Relaxed structures: F-43m AlP(110) on Pm-3m BaZrO3(100)

5 cells of AlP(110) on 6 of BaZrO3(100), with [1-11] along [012]; the film is strained by +3.0% and −2.9% in the plane and −0.5% along its normal. The learned potential PET-MAD placed the film on the substrate, for up to three pairs of terminations. DFT then relaxed up to 6 Å on each side of the interface, with the rest of the substrate held and the rest of the film rigid, and the same atoms of each slab alone.

The interface (50 Al, 30 Ba, 90 O, 50 P and 30 Zr atoms), relaxed in r2SCAN+rVV10:
250
Lattice="4.1947 8.3894 0 -8.3894 8.3894 0 0 0 51.84" pbc="T T F"
O -2.106 6.287 6.501
O 2.089 6.287 6.501
O -6.301 10.481 6.501
O -2.106 10.481 6.501
O 2.089 10.481 6.501
O -2.106 14.676 6.501
Ba -4.188 4.197 6.651
Ba 0.007 4.197 6.651
Ba -8.383 8.392 6.651
Ba -4.188 8.392 6.651
Ba 0.007 8.392 6.651
Ba -4.188 12.586 6.651
Zr -2.097 2.097 8.542
Zr -6.291 6.291 8.542
Zr -2.097 6.291 8.542
Zr 2.098 6.291 8.542
Zr -6.291 10.486 8.542
Zr -2.097 10.486 8.542
O -0.001 2.091 8.568
O -2.099 4.192 8.568
O 2.095 4.192 8.568
O -4.196 6.285 8.568
O -0.001 6.285 8.568
O -6.294 8.387 8.568
O -2.1 8.387 8.568
O 2.095 8.387 8.568
O -4.196 10.48 8.568
O -0.001 10.48 8.568
O -2.099 12.582 8.568
O -4.196 14.675 8.568
Ba 0 -0.001 10.715
Ba -4.195 4.194 10.715
Ba 0 4.194 10.715
O -2.098 6.29 10.693
O 2.097 6.29 10.693
Ba -4.194 8.389 10.715
Ba 0 8.389 10.715
O -6.292 10.485 10.693
O -2.098 10.485 10.693
O 2.097 10.485 10.693
Ba -4.194 12.583 10.715
O -2.098 14.68 10.693
Zr -2.097 2.097 12.782
O 0 2.097 12.782
O -2.097 4.195 12.782
O 2.097 4.195 12.782
Zr -6.292 6.292 12.782
O -4.195 6.292 12.782
Zr -2.097 6.292 12.782
O 0 6.292 12.782
Zr 2.097 6.292 12.782
O -6.292 8.389 12.782
O -2.097 8.389 12.782
O 2.097 8.389 12.782
Zr -6.292 10.487 12.782
O -4.195 10.487 12.782
Zr -2.097 10.487 12.782
O 0 10.487 12.782
O -2.097 12.584 12.782
O -4.195 14.681 12.782
Ba 0 0 14.88
O -2.097 2.097 14.88
Ba -4.195 4.195 14.88
Ba 0 4.195 14.88
O -6.292 6.292 14.88
O -2.097 6.292 14.88
O 2.097 6.292 14.88
Ba -4.195 8.389 14.88
Ba 0 8.389 14.88
O -6.292 10.487 14.88
O -2.097 10.487 14.88
Ba -4.195 12.584 14.88
Zr -2.097 2.097 16.977
O 0 2.097 16.977
O -2.097 4.195 16.977
O 2.097 4.195 16.977
Zr -6.292 6.292 16.977
O -4.195 6.292 16.977
Zr -2.097 6.292 16.977
O 0 6.292 16.977
Zr 2.097 6.292 16.977
O -6.292 8.389 16.977
O -2.097 8.389 16.977
O 2.097 8.389 16.977
Zr -6.292 10.487 16.977
O -4.195 10.487 16.977
Zr -2.097 10.487 16.977
O 0 10.487 16.977
O -2.097 12.584 16.977
O -4.195 14.681 16.977
Ba 0 0 19.074
O -2.097 2.097 19.074
Ba -4.195 4.195 19.074
Ba 0 4.195 19.074
O -6.292 6.292 19.074
O -2.097 6.292 19.074
O 2.097 6.292 19.074
Ba -4.195 8.389 19.074
Ba 0 8.389 19.074
O -6.292 10.487 19.074
O -2.097 10.487 19.074
Ba -4.195 12.584 19.074
O 2.083 4.191 21.049
O -2.067 4.189 21.131
Zr -6.291 6.301 21.134
O -2.116 8.393 21.14
O -0.005 10.487 21.071
O -4.194 14.696 21.113
O -0.017 2.072 21.205
O -4.193 6.269 21.151
Zr -2.089 6.289 21.155
O 0.015 6.315 21.161
Zr 2.104 6.271 21.154
O -6.277 8.41 21.166
O 2.099 8.377 21.24
Zr -6.296 10.506 21.175
O -4.19 10.509 21.218
Zr -2.086 10.49 21.166
Zr 2.08 10.481 21.162
O -2.108 12.586 21.171
Ba -4.168 4.257 23.225
O -2.054 6.273 23.236
O -2.149 14.717 23.214
Ba -0.041 4.213 23.282
O 2.197 5.996 23.281
Ba -4.144 8.366 23.281
Ba -0.075 8.361 23.253
O -1.924 10.458 23.315
O 1.856 10.6 23.292
O -6.347 10.7 23.307
Ba -4.165 12.576 23.272
Ba -4.164 16.747 23.251
O 2.046 8.403 24.838
O -4.164 6.347 24.992
O 0.044 6.268 25.026
O -1.993 12.568 25.014
O -6.263 8.395 25.147
O -0.063 2.128 25.172
Zr 2.113 6.412 25.241
O -2.169 8.423 25.19
O -4.237 10.512 25.157
Zr -2.049 14.601 25.197
O -4.138 14.723 25.226
Zr -2.061 2.091 25.277
O -2.153 4.159 25.294
Zr -2.075 6.279 25.31
Zr -6.304 10.322 25.325
Zr -2.202 10.496 25.344
O 2.191 4.44 26.102
O -0.102 10.222 26.155
Al 0.058 9.338 27.697
P -4.35 5.452 27.831
P -1.05 7.202 27.832
P 2.365 8.775 27.801
P -3.395 12.025 27.824
Al -5.724 12.494 27.767
P -6.746 10.401 28.035
Al -0.59 2.216 28.395
Al -3.221 7.338 28.487
Al -2.326 13.899 28.554
P 1.965 5.471 29.674
Al -0.345 5.967 29.721
P -1.433 3.858 29.816
Al -3.777 4.217 29.785
Al 2.906 7.62 29.792
P -0.564 10.483 29.751
Al -2.858 10.985 29.841
Al -6.225 9.238 29.947
P -3.157 15.565 29.918
P -3.933 8.896 29.998
P -0.953 7.139 31.736
Al 0.033 9.293 31.725
Al -5.847 12.678 31.699
Al -0.821 2.585 31.769
P -4.348 5.462 31.756
Al -3.268 7.56 31.836
P 2.352 8.844 31.758
P -6.892 10.55 31.796
P -3.528 12.199 31.775
Al -2.477 14.298 31.82
P -1.42 3.816 33.692
Al -3.736 4.252 33.692
P 1.936 5.494 33.692
Al -0.381 5.929 33.692
Al 2.975 7.607 33.692
P -3.937 8.85 33.692
Al -6.253 9.285 33.692
P -0.581 10.527 33.692
Al -2.897 10.963 33.692
P -3.098 15.561 33.692
Al -0.8 2.574 35.614
P -4.356 5.494 35.614
P -1 7.172 35.614
Al -3.317 7.607 35.614
P 2.355 8.85 35.614
Al 0.039 9.285 35.614
P -6.873 10.527 35.614
P -3.517 12.205 35.614
Al -5.834 12.641 35.614
Al -2.478 14.319 35.614
P -1.42 3.816 37.535
Al -3.736 4.252 37.536
P 1.936 5.494 37.535
Al -0.381 5.929 37.536
Al 2.975 7.607 37.536
P -3.937 8.85 37.535
Al -6.253 9.285 37.536
P -0.581 10.527 37.535
Al -2.897 10.963 37.536
P -3.098 15.561 37.535
Al -0.8 2.574 39.458
P -4.356 5.494 39.457
P -1 7.172 39.457
Al -3.317 7.607 39.458
P 2.355 8.85 39.457
Al 0.039 9.285 39.458
P -6.873 10.527 39.457
P -3.517 12.205 39.457
Al -5.834 12.641 39.458
Al -2.478 14.319 39.458
P -1.409 3.799 41.391
Al -3.726 4.24 41.351
P 1.947 5.477 41.391
Al -0.371 5.918 41.351
Al 2.985 7.596 41.351
P -3.926 8.833 41.391
Al -6.243 9.274 41.351
P -0.57 10.511 41.391
Al -2.887 10.951 41.351
P -3.087 15.544 41.391
P -4.355 5.5 43.272
P -0.999 7.177 43.272
P 2.356 8.855 43.272
P -6.872 10.533 43.272
P -3.516 12.211 43.272
Al -0.797 2.577 43.369
Al -3.314 7.61 43.369
Al 0.042 9.288 43.369
Al -5.83 12.644 43.369
Al -2.474 14.322 43.369
Al -3.55 3.885 44.743
Al -0.195 5.563 44.743
Al 3.161 7.241 44.743
Al -6.067 8.919 44.743
Al -2.712 10.597 44.743
P -1.359 3.695 45.37
P 1.996 5.373 45.37
P -3.876 8.729 45.37
P -0.521 10.407 45.37
P -3.037 15.441 45.37

The strained slab of F-43m AlP(110) alone (50 Al and 50 P atoms), relaxed in r2SCAN+rVV10:
100
Lattice="4.1947 8.3894 0 -8.3894 8.3894 0 0 0 30.72" pbc="T T F"
P -4.297 5.377 6.56
P -0.942 7.054 6.559
P 2.412 8.733 6.56
P -6.815 10.411 6.559
P -3.459 12.09 6.559
Al -0.617 2.21 7.186
Al -3.133 7.244 7.186
Al 0.222 8.922 7.186
Al -5.65 12.278 7.185
Al -2.293 13.956 7.186
Al -3.739 4.261 8.565
Al -0.383 5.938 8.564
Al 2.972 7.616 8.565
Al -6.256 9.294 8.564
Al -2.901 10.972 8.564
P -1.424 3.823 8.659
P 1.932 5.5 8.659
P -3.94 8.857 8.659
P -0.585 10.535 8.659
P -3.102 15.569 8.659
P -4.349 5.479 10.549
P -0.992 7.156 10.549
P 2.363 8.834 10.549
P -6.865 10.511 10.548
P -3.51 12.19 10.549
Al -0.795 2.567 10.586
Al -3.312 7.6 10.586
Al 0.044 9.278 10.586
Al -5.829 12.634 10.586
Al -2.473 14.312 10.586
P -1.424 3.819 12.483
Al -3.74 4.255 12.483
P 1.932 5.497 12.483
Al -0.384 5.933 12.483
Al 2.971 7.611 12.483
P -3.941 8.853 12.483
Al -6.257 9.289 12.483
P -0.585 10.531 12.483
Al -2.901 10.966 12.483
P -3.101 15.565 12.483
Al -0.804 2.577 14.405
P -4.36 5.497 14.405
P -1.004 7.175 14.405
Al -3.321 7.611 14.405
P 2.352 8.853 14.405
Al 0.035 9.289 14.405
P -6.877 10.531 14.405
P -3.521 12.209 14.405
Al -5.837 12.644 14.405
Al -2.482 14.322 14.405
P -1.424 3.819 16.327
Al -3.74 4.255 16.327
P 1.932 5.497 16.327
Al -0.384 5.933 16.327
Al 2.971 7.611 16.327
P -3.941 8.853 16.327
Al -6.257 9.289 16.327
P -0.585 10.531 16.327
Al -2.901 10.966 16.327
P -3.101 15.565 16.327
Al -0.804 2.577 18.249
P -4.36 5.497 18.249
P -1.004 7.175 18.249
Al -3.321 7.611 18.249
P 2.352 8.853 18.249
Al 0.035 9.289 18.249
P -6.877 10.531 18.249
P -3.521 12.209 18.249
Al -5.837 12.644 18.249
Al -2.482 14.322 18.249
Al -3.73 4.243 20.143
Al -0.374 5.921 20.143
Al 2.982 7.599 20.143
Al -6.247 9.277 20.143
Al -2.891 10.955 20.143
P -1.413 3.802 20.182
P 1.943 5.48 20.182
P -3.929 8.836 20.182
P -0.574 10.514 20.182
P -3.09 15.547 20.182
P -4.359 5.503 22.063
P -1.003 7.181 22.063
P 2.353 8.859 22.063
P -6.876 10.536 22.063
P -3.52 12.214 22.063
Al -0.8 2.58 22.16
Al -3.317 7.614 22.16
Al 0.039 9.291 22.16
Al -5.834 12.647 22.16
Al -2.478 14.325 22.16
Al -3.554 3.888 23.534
Al -0.198 5.566 23.534
Al 3.157 7.244 23.534
Al -6.071 8.922 23.534
Al -2.715 10.6 23.534
P -1.363 3.699 24.161
P 1.993 5.377 24.161
P -3.88 8.732 24.161
P -0.524 10.41 24.161
P -3.041 15.444 24.161

The interface (50 Al, 30 Ba, 90 O, 50 P and 30 Zr atoms), relaxed in r2SCAN+rVV10:
250
Lattice="4.1947 8.3894 0 -8.3894 8.3894 0 0 0 53.76" pbc="T T F"
O 0.002 2.095 7.235
O -2.094 4.192 7.237
O -4.192 6.289 7.235
O 0.002 6.289 7.235
O -6.289 8.387 7.237
O -2.094 8.387 7.237
O 2.101 8.387 7.237
O -4.192 10.484 7.235
O 0.002 10.484 7.235
O -6.289 12.582 7.237
O -2.094 12.582 7.237
O -4.192 14.679 7.235
Zr -2.099 6.288 7.263
Zr 2.095 6.288 7.263
Zr -6.294 10.483 7.263
Zr -2.099 10.483 7.263
Zr 2.096 10.483 7.263
Zr -2.099 14.677 7.263
O -2.095 2.096 9.246
Ba -0.002 4.192 9.171
O -6.29 6.29 9.246
O -2.095 6.29 9.246
O 2.1 6.29 9.246
Ba -4.197 8.387 9.171
Ba -0.002 8.387 9.171
Ba 4.193 8.387 9.171
O -6.29 10.485 9.246
O -2.095 10.485 9.246
Ba -4.197 12.581 9.171
Ba -0.002 12.581 9.171
O 0.001 2.095 11.357
O -2.094 4.194 11.358
O -4.193 6.289 11.357
Zr -2.1 6.291 11.366
O 0.001 6.289 11.357
Zr 2.095 6.291 11.366
O -6.289 8.388 11.358
O -2.094 8.388 11.358
O 2.1 8.388 11.358
Zr -6.294 10.486 11.366
O -4.193 10.484 11.357
Zr -2.1 10.486 11.366
O 0.001 10.484 11.357
Zr 2.095 10.486 11.366
O -6.289 12.583 11.358
O -2.094 12.583 11.358
O -4.193 14.679 11.357
Zr -2.1 14.68 11.366
Ba 0 0 13.441
O -2.097 2.097 13.441
Ba -4.195 4.195 13.441
Ba 0 4.195 13.441
O -6.292 6.292 13.441
O -2.097 6.292 13.441
O 2.097 6.292 13.441
Ba -4.195 8.389 13.441
Ba 0 8.389 13.441
O -6.292 10.487 13.441
O -2.097 10.487 13.441
Ba -4.195 12.584 13.441
Zr -2.097 2.097 15.538
O 0 2.097 15.538
O -2.097 4.195 15.538
O 2.097 4.195 15.538
Zr -6.292 6.292 15.538
O -4.195 6.292 15.538
Zr -2.097 6.292 15.538
O 0 6.292 15.538
Zr 2.097 6.292 15.538
O -6.292 8.389 15.538
O -2.097 8.389 15.538
O 2.097 8.389 15.538
Zr -6.292 10.487 15.538
O -4.195 10.487 15.538
Zr -2.097 10.487 15.538
O 0 10.487 15.538
O -2.097 12.584 15.538
O -4.195 14.681 15.538
Ba 0 0 17.636
O -2.097 2.097 17.636
Ba -4.195 4.195 17.636
Ba 0 4.195 17.636
O -6.292 6.292 17.636
O -2.097 6.292 17.636
O 2.097 6.292 17.636
Ba -4.195 8.389 17.636
Ba 0 8.389 17.636
O -6.292 10.487 17.636
O -2.097 10.487 17.636
Ba -4.195 12.584 17.636
Zr -2.097 2.097 19.733
O 0 2.097 19.733
O -2.097 4.195 19.733
O 2.097 4.195 19.733
Zr -6.292 6.292 19.733
O -4.195 6.292 19.733
Zr -2.097 6.292 19.733
O 0 6.292 19.733
Zr 2.097 6.292 19.733
O -6.292 8.389 19.733
O -2.097 8.389 19.733
O 2.097 8.389 19.733
Zr -6.292 10.487 19.733
O -4.195 10.487 19.733
Zr -2.097 10.487 19.733
O 0 10.487 19.733
O -2.097 12.584 19.733
O -4.195 14.681 19.733
Ba -0.004 4.196 21.838
Ba -4.129 4.261 21.804
O 2.105 6.264 21.817
O -2.105 6.365 21.829
Ba -4.265 8.329 21.811
Ba 0.069 8.325 21.792
Ba 4.18 8.387 21.841
O -6.218 10.535 21.809
O 1.981 10.477 21.806
Ba -4.261 12.637 21.808
O -2.065 14.588 21.819
O -2.06 10.492 21.878
O -0.016 2.104 23.791
O -2.126 4.195 23.834
O -6.285 8.379 23.772
O 2.061 8.394 23.848
Zr -2.107 10.497 23.834
O -4.179 6.257 23.923
O 0.008 6.309 23.888
O -4.194 14.682 23.892
O 2.082 4.191 23.998
Zr -2.076 6.305 24.006
Zr 2.11 6.284 23.994
Zr -6.315 10.473 23.955
Zr 2.071 10.491 23.966
Zr -2.116 14.669 24.003
O -4.162 10.505 24.058
O -2.098 8.451 24.208
O -0.074 10.503 24.228
O -2.098 12.525 24.224
O -1.933 2.07 25.946
Ba -0.036 4.075 25.945
Ba -4.332 8.443 25.939
Ba -0.003 0.033 25.96
Ba -4.1 4.389 25.983
O -2.02 6.022 25.991
O -6.227 6.505 25.967
O 2.111 6.463 26.012
Ba 0.144 8.281 25.97
O -6.447 10.333 25.953
Ba -4.306 12.549 26.134
O -3.11 10.558 27.27
Al -2.839 9.969 28.858
P -3.112 14.51 28.945
P -1.333 2.764 29.005
P 1.933 4.448 28.981
P -3.858 7.785 29.042
P -0.516 9.478 29.012
Al 3.089 6.33 29.586
Al -6.056 7.954 29.57
Al -0.228 4.636 29.714
Al 0.664 11.298 29.66
P -3.502 11.193 30.894
Al -0.786 1.623 31.006
P -4.395 4.56 31.049
Al -3.344 6.679 31.01
Al 0.003 8.37 30.998
P -6.874 9.562 31.049
Al -5.795 11.663 30.951
Al -2.552 13.33 30.951
P -1.03 6.257 31.124
P 2.32 7.92 31.083
P 1.946 4.501 32.929
Al -2.928 10.031 32.904
P -3.097 14.573 32.939
P -1.434 2.845 32.958
Al -0.372 4.956 33.011
Al 2.976 6.631 32.991
P -3.941 7.891 32.97
Al -6.258 8.309 32.989
P -0.606 9.566 32.965
Al 0.433 11.681 32.983
Al -0.813 1.615 34.889
P -4.369 4.535 34.888
P -1.013 6.213 34.888
Al -3.329 6.648 34.889
P 2.343 7.891 34.888
Al 0.026 8.326 34.889
P -6.886 9.569 34.888
P -3.53 11.246 34.888
Al -5.846 11.682 34.889
Al -2.491 13.36 34.889
P -1.433 2.857 36.81
P 1.923 4.535 36.81
Al -0.393 4.971 36.81
Al 2.963 6.648 36.81
P -3.949 7.891 36.81
Al -6.266 8.326 36.81
P -0.594 9.569 36.81
Al -2.91 10.004 36.81
Al 0.446 11.682 36.81
P -3.111 14.602 36.81
Al -0.813 1.615 38.732
P -4.369 4.535 38.732
P -1.013 6.213 38.732
Al -3.329 6.648 38.732
P 2.343 7.891 38.732
Al 0.026 8.326 38.732
P -6.886 9.569 38.732
P -3.53 11.246 38.732
Al -5.846 11.682 38.732
Al -2.491 13.36 38.732
P -1.433 2.857 40.654
P 1.923 4.535 40.654
Al -0.393 4.971 40.654
Al 2.963 6.648 40.654
P -3.949 7.891 40.654
Al -6.266 8.326 40.654
P -0.594 9.569 40.654
Al -2.91 10.004 40.654
Al 0.446 11.682 40.654
P -3.111 14.602 40.654
Al -0.803 1.603 42.548
Al -3.319 6.637 42.548
Al 0.036 8.315 42.548
Al -5.836 11.67 42.548
Al -2.481 13.348 42.548
P -4.358 4.518 42.587
P -1.002 6.196 42.587
P 2.354 7.874 42.587
P -6.875 9.552 42.587
P -3.519 11.229 42.587
P -1.431 2.863 44.468
P 1.924 4.541 44.468
P -3.948 7.896 44.468
P -0.593 9.574 44.468
P -3.109 14.608 44.468
Al -0.39 4.973 44.565
Al 2.966 6.651 44.565
Al -6.263 8.329 44.565
Al -2.907 10.007 44.565
Al 0.449 11.685 44.565
Al -0.627 1.248 45.939
Al -3.144 6.282 45.939
Al 0.212 7.96 45.939
Al -5.66 11.316 45.939
Al -2.305 12.993 45.939
P -4.308 4.414 46.566
P -0.953 6.092 46.566
P 2.403 7.77 46.566
P -6.825 9.448 46.566
P -3.469 11.126 46.566
